Relaxed structures: amorphous Sn56Si20Mg19Ga5 oxide

A learned potential made each cell by melting and quenching, and DFT then relaxed it at 0 K.

A cell of the glass, with its volume free (Ga2Mg7O64Si7Sn20), relaxed in r2SCAN+rVV10:
100
Lattice="10.7252 0 0 0 10.7252 0 0 0 10.7252" pbc="T T T"
Sn 8.877 0.45 0.156
O 2.013 6.143 0.221
O 4.887 5.263 0.342
O 7.112 6.742 0.255
O 8.457 9.1 0.446
O 5.983 2.419 0.537
Mg 1.108 10.589 0.687
Sn 6.576 8.616 0.813
Mg 3.669 6.795 1.033
O 0.497 8.655 1.018
Mg 3.555 1.67 1.168
O 10.406 3.923 1.228
O 7.99 4.326 1.233
Sn 1.55 4.572 1.28
O 4.66 8.547 1.35
O 10.274 0.694 1.533
Sn 6.392 5.383 1.713
O 2.677 0.025 1.822
O 7.641 0.401 1.847
O 3.053 3.646 2.2
Sn 6.71 2.095 2.387
O 2.493 7.417 2.547
O 9.505 6.836 2.56
O 4.94 1.164 2.738
O 4.868 6.256 2.831
O 7.035 8.097 2.768
Sn 3.361 9.238 2.769
O 5.782 3.78 2.892
Sn 9.378 4.554 2.866
Sn 0.567 7.885 2.931
O 8.558 2.612 3.125
O 0.772 5.003 3.196
Sn 9.329 0.602 3.286
Si 8.518 7.889 3.428
O 9.515 9.199 3.367
O 7.59 5.478 3.472
Sn 4.108 4.587 3.765
O 1.644 9.288 3.997
O 4.687 9.328 4.231
Mg 5.789 7.517 4.344
O 0.135 0.975 4.402
Ga 4.323 1.302 4.42
O 7.752 0.622 4.555
O 0.258 7.081 4.815
O 4.028 3.008 4.934
O 9.54 4.577 4.913
O 8.143 7.559 4.991
O 2.936 5.534 5.222
Sn 0.861 5.18 5.265
O 5.622 5.445 5.333
Sn 7.569 4.883 5.404
O 2.981 0.522 5.526
Sn 0.996 10.346 5.552
O 5.574 0.829 5.787
Si 7.145 1.264 5.874
O 1.239 3.262 5.919
O 7.278 2.955 6.17
O 5.011 7.847 6.245
Sn 4.232 9.702 6.181
O 10.213 9.224 6.369
Sn 9.684 7.319 6.458
Mg 3.117 2.867 6.595
Sn 4.312 6.07 6.834
O 2.317 9.136 6.919
O 0.213 0.832 7.022
O 8.21 5.909 6.995
Si 0.477 2.422 7.106
O 0.329 5.907 7.101
O 7.974 0.833 7.235
O 9.895 3.198 7.591
O 3.92 4.274 7.66
Mg 9.486 10.328 7.768
O 4.74 10.39 7.922
O 1.87 2.328 8.075
O 2.923 6.813 8.116
Sn 8.08 2.654 8.217
Si 2.264 8.286 8.333
O 5.758 5.924 8.389
O 8.763 8.059 8.399
O 5.977 2.47 8.735
Sn 7.666 6.403 8.946
O 0.8 7.909 8.873
Mg 1.059 5.845 9.051
O 7.738 4.386 9.237
Sn 5.012 4.255 9.361
Si 4.564 9.77 9.389
O 3.066 9.113 9.509
O 10.182 10.244 9.625
Si 2.061 2.674 9.662
O 5.773 8.759 9.701
O 7.199 0.437 9.776
O 1.162 4 9.877
O 9.678 6.081 9.936
Si 5.945 1.398 10.017
O 9.037 2.321 9.996
O 3.621 2.982 10.061
Sn 10.016 8.202 10.193
O 4.652 0.423 10.323
Ga 9.205 4.196 10.535
O 1.763 1.523 10.694

A cell of the glass, with its volume free (Ga2Mg7O64Si7Sn20), relaxed in r2SCAN+rVV10:
100
Lattice="10.5977 0 0 0 10.5977 0 0 0 10.5977" pbc="T T T"
Sn 4.565 6.471 0.046
O 7.7 4.734 0.154
O 0.145 9.804 0.151
Mg 2.394 9.555 0.293
Sn 5.208 0.674 0.37
O 1.31 3.284 0.432
Si 9.284 4.53 0.644
O 6.439 2.272 0.73
O 9.42 2.909 0.925
Sn 3.182 3.734 0.918
O 2.714 5.778 0.914
O 5.044 4.517 1.028
Sn 8.125 1.329 1.307
O 1.49 8.088 1.348
O 4.079 9.951 1.342
O 7.553 7.663 1.648
O 6.77 10.27 1.573
O 1.716 0.345 1.992
Sn 0.707 2.207 1.967
O 4.586 7.299 1.961
O 9.59 5.242 2.056
Sn 0.19 9.502 2.184
O 9.736 0.685 2.356
Mg 6.14 3.596 2.385
Ga 2.653 7.053 2.432
Sn 6.088 8.412 2.748
O 2.495 3.092 2.751
Sn 8.517 6.522 3.103
O 7.433 2.04 3.185
O 6.721 5.418 3.233
Sn 3.423 10.425 3.199
O 4.659 1.5 3.299
O 9.878 8.091 3.271
O 10.384 2.94 3.584
O 1.459 6.287 3.627
O 2.743 8.586 3.668
O 4.858 3.993 3.94
O 5.266 9.689 3.98
Ga 6.254 0.718 4.079
Mg 0.488 4.701 4.335
O 7.303 7.744 4.321
O 0.538 9.965 4.378
Sn 9.094 1.703 4.476
Si 5.658 5.301 4.478
O 8.148 10.492 4.496
Sn 3.382 2.778 4.617
O 2.525 0.869 4.682
O 9.271 5.585 4.709
O 4.54 6.472 4.767
Sn 1.075 7.994 4.776
O 1.755 3.592 5.439
Sn 8.468 8.821 5.571
Si 1.315 0.259 5.699
O 8.187 2.99 5.737
O 10.513 1.259 5.835
O 6.438 4.918 5.847
O 6.231 1.07 5.864
O 10.122 7.901 6.049
O 2.016 6.805 6.111
Si 3.639 6.589 6.156
O 4.304 2.643 6.403
Sn 8.462 4.893 6.43
O 1.797 9.408 6.385
Sn 6.324 2.866 6.807
O 3.777 5.135 6.848
O 10.427 4.605 6.855
O 1.879 1.196 7.037
Sn 0.737 2.867 7.116
O 4.238 7.748 7.082
O 7.266 8.907 7.088
O 4.314 10.419 7.293
Mg 0.375 6.513 7.469
O 8.725 6.482 7.606
Sn 6.274 10.498 7.616
O 7.849 1.166 7.739
Sn 3.006 8.968 8.029
O 7.272 4.121 8.114
Sn 3.529 1.532 8.183
O 2.441 3.281 8.336
Si 3.07 4.8 8.263
O 9.888 10.168 8.261
O 5.499 2.029 8.568
O 10.129 2.241 8.589
O 1.854 5.74 8.634
Si 9.144 0.981 8.688
O 0.742 8.036 8.855
O 4.3 4.844 9.34
O 2.708 10.543 9.268
Sn 8.096 6.282 9.432
Si 10.196 9.052 9.404
O 5.931 10.036 9.582
Mg 6.108 3.665 9.836
O 3.328 7.918 9.838
O 8.857 8.185 9.81
O 6.314 7.113 9.876
O 8.511 0.564 10.147
O 9.988 5.517 10.115
Mg 1.31 6.65 10.29
O 3.796 2.028 10.538
Mg 7.23 8.917 10.581

A cell of the glass, with its volume free (Ga2Mg6O63Si7Sn20), relaxed in r2SCAN+rVV10:
98
Lattice="10.7688 0 0 0 10.7688 0 0 0 10.7688" pbc="T T T"
O 1.351 2.665 0.219
O 0.824 7.56 0.158
Sn 5.447 6.418 0.275
O 3.881 7.629 0.296
O 8.844 2.406 0.382
Si 7.339 3.021 0.43
Mg 2.298 6.262 0.598
O 5.229 10.478 0.58
O 3.951 4.911 0.661
O 10.742 10.42 0.943
Si 4.925 1.269 1.066
O 7.263 4.506 1.067
Sn 3.611 9.416 1.118
O 6.277 2.102 1.243
O 7.906 10.544 1.327
O 0.571 5.148 1.419
Sn 10.202 6.732 1.366
Sn 0.557 3.21 1.96
O 6.107 6.714 2.127
O 2.008 9.13 2.242
O 3.898 0.992 2.272
O 2.519 6.56 2.583
O 1.101 1.419 2.782
O 9.561 3.063 2.841
O 8.861 6.212 2.776
O 10.403 8.243 2.829
Sn 0.452 10.282 2.871
Si 8.008 10.634 2.942
O 2.42 3.489 2.988
Sn 7.142 5.064 2.986
O 4.389 9.093 3.028
O 5.344 4.254 3.345
Sn 3.602 5.069 3.266
O 6.937 0.907 3.534
O 7.625 9.093 3.528
O 9.472 0.108 3.567
Sn 5.888 8.031 3.674
Ga 2.771 8.08 3.655
Sn 2.808 1.606 3.878
O 4.355 6.851 4.347
Sn 9.092 7.673 4.257
O 1.904 10.511 4.415
Ga 9.256 3.064 4.642
O 7.721 4.117 4.638
O 7.133 6.835 4.592
O 4.444 1.925 5.036
O 0.009 3.987 5.129
O 2.615 5.09 5.222
Sn 6.341 1.433 5.323
O 2.281 8.055 5.445
O 2.149 2.499 5.641
O 10.255 8.857 5.614
Si 1.484 3.973 5.703
O 9.311 6.422 5.817
O 8.313 1.857 5.946
O 5.85 10.355 5.912
Mg 7.448 5.537 6.035
Sn 3.796 6.631 6.285
Sn 1.436 9.792 6.251
O 5.409 5.414 6.535
O 0.348 0.653 6.603
O 4.854 8.199 6.825
Mg 3.718 2.376 6.927
Si 4.812 9.784 7.04
O 3.266 10.457 7.008
O 5.964 2.327 7.2
Sn 10.041 7.639 7.221
O 1.388 4.136 7.353
O 7.796 4.385 7.608
O 2.528 6.558 7.766
Sn 7.921 2.223 7.971
O 0.734 8.808 8.027
Sn 0.566 1.814 8.14
Sn 5.83 4.374 8.201
O 8.32 7.499 8.207
Si 1.475 5.49 8.288
O 10.702 6.034 8.268
O 3.981 3.822 8.426
O 2.466 1.9 8.55
O 9.766 2.965 8.469
O 5.191 10.263 8.539
Mg 9.178 4.942 8.947
Mg 3.547 0.374 9.145
O 7.839 0.557 9.168
O 10.69 0.396 9.365
O 6.153 5.905 9.357
O 6.885 3.135 9.621
O 1.833 5.067 9.783
Si 8.285 7.743 9.826
Mg 6.484 10.01 9.904
Sn 0.643 9.345 10.05
O 9.292 9.013 10.103
Sn 3.002 3.434 10.172
O 2.528 9.984 10.29
O 6.841 8.135 10.445
O 4.174 1.83 10.506
O 8.959 6.392 10.51
Sn 9.177 0.475 10.718

A cell of the glass, with its volume free (Ga2Mg7O64Si7Sn20), relaxed in r2SCAN+rVV10:
100
Lattice="10.741 0 0 0 10.741 0 0 0 10.741" pbc="T T T"
O 9.114 5.712 0.097
Si 10.22 9.014 0.057
O 3.449 1.542 0.302
O 6.248 5.463 0.425
O 5.76 2.933 0.472
Mg 7.521 1.91 0.748
O 0.289 3.154 0.765
O 9.133 8.085 0.812
O 5.873 0.598 0.974
Si 4.787 1.81 1.129
Sn 0.556 1.156 1.2
O 1.969 5.338 1.215
Sn 5.697 9.348 1.32
O 10.612 9.921 1.397
O 9.289 1.364 1.901
O 7.872 3.748 1.882
Si 6.706 4.894 1.904
Sn 9.455 6.577 2.035
O 2.243 10.565 2.001
O 4.991 7.739 2.215
Sn 1.098 4.093 2.436
O 7.281 9.683 2.493
O 7.467 6.191 2.645
O 4.297 2.152 2.691
O 0.613 7.254 2.826
Mg 9.135 10.192 2.801
O 1.293 2.067 2.894
O 5.507 4.528 2.896
O 10.098 4.905 2.859
Sn 1.259 9.078 2.913
Ga 8.722 2.669 3.178
O 4.755 10.306 3.233
O 6.973 1.886 3.33
Sn 3.137 0.692 3.594
O 3.18 6.234 3.807
O 9.066 7.707 3.793
Sn 4.303 7.885 4.039
O 0.069 10.192 3.991
Sn 6.526 10.719 4.143
Sn 5.634 3.088 4.245
O 1.666 4.173 4.339
O 2.723 9.088 4.319
O 8.446 0.112 4.537
Sn 7.3 7.195 4.505
O 9.564 2.996 4.787
Mg 10.698 7.044 4.76
Si 2.911 5.084 4.887
O 6.124 8.817 4.887
O 5.436 6.476 5.139
Mg 0.824 2.314 5.207
O 4.038 3.881 5.222
O 2.71 1.498 5.302
O 5.538 1.347 5.488
O 6.783 4.088 5.634
O 10.398 5.492 5.914
Sn 9.769 10.212 5.874
O 10.237 8.343 6.153
Sn 8.749 4.134 6.282
O 2.504 5.828 6.269
O 7.867 6.265 6.26
O 0.116 0.946 6.472
Sn 3.651 2.494 6.923
Sn 5.866 5.628 6.926
O 1.636 3.17 7.056
O 8.122 10.326 7.088
Mg 6.488 0.923 7.299
Mg 9.584 6.974 7.349
O 8.075 2.461 7.353
Sn 1.048 5.073 7.406
O 4.395 4.456 7.687
O 2.823 0.995 8.051
O 9.726 4.78 8.091
O 0.783 6.99 8.138
Mg 0.893 1.411 8.152
O 5.758 9.924 8.223
O 5.218 2.133 8.253
O 5.524 7.001 8.447
O 6.906 4.904 8.587
O 8.341 7.641 8.633
O 2.788 8.904 8.573
Si 8.532 2.071 8.862
Ga 4.729 8.571 8.927
Sn 7.701 9.573 8.883
O 10.143 2.209 9.042
Si 1.787 7.733 9.166
O 7.618 0.858 9.442
Sn 5.386 3.796 9.423
O 1.209 4.659 9.474
O 9.556 9.857 9.638
Sn 3.054 0.074 9.771
O 2.823 6.653 9.813
Sn 7.295 6.542 9.872
O 8.162 3.169 10.04
Sn 9.993 4.093 10.033
O 1.149 0.52 10.122
O 3.681 4.18 10.308
Si 2.477 5.184 10.436
O 0.886 8.309 10.396
O 6.66 8.483 10.447
O 4.182 9.386 10.609

A cell of the glass, with its volume free (Ga2Mg7O64Si7Sn20), relaxed in r2SCAN+rVV10:
100
Lattice="10.6916 0 0 0 10.6916 0 0 0 10.6916" pbc="T T T"
O 0.129 4.782 0.316
O 8.131 3.935 0.544
O 7.909 1.109 0.608
Si 3.445 8.315 0.594
O 5.118 1.464 0.694
O 1.936 7.767 0.826
O 1.227 0.362 0.927
Sn 10 0.813 0.939
O 9.709 7.595 0.922
Si 9.72 3.791 1.143
O 3.534 9.832 1.18
O 5.496 4.684 1.283
O 4.231 7.339 1.649
O 7.36 6.89 1.71
Sn 4.123 3.137 1.761
O 2.721 4.768 1.802
Si 2.427 0.078 1.91
Sn 6.496 0.797 1.965
O 9.94 2.519 2.2
Ga 5.638 6.375 2.207
Mg 7.231 4.195 2.353
O 9.306 4.879 2.386
O 6.297 9.615 2.444
Mg 2.257 6.66 2.49
O 3.201 1.389 2.574
O 9.674 10.598 2.678
Sn 9.201 6.806 2.789
O 5.76 2.613 2.874
O 0.431 7.402 3.342
O 1.869 10.09 3.376
O 6.29 5.496 3.686
Sn 10.619 9.327 3.881
O 7.324 0.869 3.985
Mg 9.506 1.549 3.985
O 8.681 8.467 4.01
O 7.834 3.409 4.131
O 1.143 1.991 4.17
O 1.293 4.783 4.292
Sn 6.971 9.556 4.34
O 2.859 7.207 4.355
O 5.824 7.862 4.583
Sn 2.802 0.87 4.68
O 9.169 5.941 4.688
O 4.333 10.222 4.8
Sn 6.052 2.71 4.916
O 3.996 2.438 5.033
Si 0.881 3.363 4.963
Si 8.732 4.41 5.106
O 9.967 3.335 5.284
O 10.244 10.676 5.291
Sn 1.315 6.421 5.425
Sn 4.082 8.367 5.433
Sn 6.346 6.067 5.658
O 5.209 4.404 5.815
O 0.269 8.182 5.88
O 1.708 3.227 6.346
O 7.716 4.716 6.306
Ga 3.54 3.869 6.4
O 6.749 9.893 6.372
O 2.212 0.366 6.579
O 6.591 1.898 6.604
O 2.731 5.616 6.675
O 7.498 7.371 6.727
O 10.644 5.759 6.884
O 5.003 7.058 7.004
Sn 9.39 7.333 6.954
O 2.902 8.43 7.017
Sn 0.375 10.164 7.092
Si 6.543 0.485 7.33
O 9.248 9.306 7.668
O 10.672 1.223 7.943
O 3.702 2.79 7.88
Sn 1.77 2.017 8.076
Mg 6.305 7.878 8.241
O 5.248 0.195 8.282
Sn 3.21 6.81 8.25
Mg 3.047 9.821 8.449
O 7.833 0.648 8.484
O 8.892 3.956 8.459
O 1.158 9.163 8.63
Sn 10.478 5.008 8.842
O 1.355 3.77 8.944
O 9.514 6.88 9.011
Si 8.603 9.964 9.039
O 2.809 0.812 9.329
O 6.184 3.012 9.338
O 1.444 6.345 9.312
Sn 4.563 1.791 9.443
O 3.916 5.456 9.508
O 6.62 6.428 9.548
O 7.441 8.925 9.521
Sn 8.114 2.597 9.662
O 3.862 8.326 9.674
Mg 5.702 4.82 9.993
Mg 0.476 8.11 10.176
O 9.707 10.074 10.183
O 10.002 2.446 10.449
Sn 2.254 4.759 10.502
Sn 8.086 7.226 10.532
O 3.381 3.079 10.624

A cell of the glass, with its volume free (Mg7O63Si8Sn20), relaxed in r2SCAN+rVV10:
98
Lattice="10.8824 0 0 0 10.8824 0 0 0 10.8824" pbc="T T T"
O 1.047 0.022 0.06
O 8.954 4.895 0.075
O 1.28 6.075 0.073
O 4.163 9.761 0.307
O 9.059 7.446 0.38
Sn 8.42 9.234 0.893
Sn 1.868 4.183 0.97
O 5.102 2.093 1.052
Sn 7.441 6.099 1.079
Mg 10.341 5.983 1.169
O 5.516 5.385 1.316
O 1.919 8.767 1.382
O 2.556 2.326 1.504
O 6.958 8.004 1.837
O 0.221 4.355 2.049
O 8.008 10.789 2.121
Si 3.943 1.908 2.24
O 10.31 9.483 2.345
O 8.76 5.806 2.485
Si 0.787 8.528 2.53
Mg 3.467 9.405 2.521
O 2.67 5.21 2.578
O 4.198 0.348 2.709
O 0.3 7.013 2.705
Mg 6.187 0.261 2.929
O 4.484 7.793 2.959
Mg 4.497 5.676 3.128
Si 6.067 7.914 3.243
Sn 9.427 0.068 3.494
O 4.362 2.845 3.511
O 10.182 1.808 3.625
Sn 0.946 5.245 3.739
O 6.451 6.429 3.834
O 1.69 9.018 3.814
O 6.358 9.378 3.9
O 7.265 3.552 4.079
Sn 8.204 5.256 4.234
O 7.138 0.949 4.564
O 1.566 3.53 4.724
O 10.073 4.539 4.723
O 4.121 5.17 5.054
O 8.925 9.837 5.084
Si 7.346 2.425 5.24
Sn 3.511 3.233 5.28
Sn 10.681 2.661 5.408
O 1 6.401 5.428
Sn 1.657 8.239 5.669
O 8.467 6.452 5.763
Sn 6.939 10 5.785
O 0.208 0.638 5.943
O 3.11 1.503 6.03
O 8.737 2.51 6.102
O 6.327 8.107 6.267
O 6.207 2.77 6.38
O 3.513 7.68 6.414
O 2.372 9.94 6.358
O 5.231 10.682 6.38
O 10.825 8.516 6.695
Si 7.308 6.968 6.842
Sn 9.906 10.234 6.921
Sn 4.224 5.869 6.953
Mg 10.093 6.679 6.978
O 6.356 5.605 7.118
O 0.712 2.764 7.317
O 3.606 3.972 7.26
Sn 4.107 9.419 7.335
Sn 1.853 0.828 7.374
O 8.042 10.549 7.476
Sn 7.148 3.657 7.887
O 8.314 7.529 7.93
O 8.845 4.643 8.248
O 1.903 5.736 8.218
O 0.086 0.228 8.516
Sn 1.983 3.803 8.496
O 2.959 10.455 8.712
O 4.282 6.511 8.821
O 10.541 6.561 8.894
O 5.271 8.971 8.865
O 2.763 2.017 8.995
O 8.027 2.27 9.056
Mg 7.647 0.366 9.314
O 5.682 3.7 9.315
O 1.78 8.093 9.257
Si 1.16 6.606 9.413
O 5.49 0.662 9.488
Mg 8.724 6.452 9.465
Sn 9.571 3.417 9.809
O 0.697 3.701 10.045
Sn 4.438 2.26 10.072
O 6.824 6.323 10.087
Si 5.363 9.995 10.094
Si 10.586 0.358 10.152
Sn 5.043 5.443 10.226
O 9.342 10.184 10.232
O 3.401 4.15 10.428
Sn 2.316 9.533 10.41
O 9.974 1.717 10.725
O 6.854 9.92 10.706
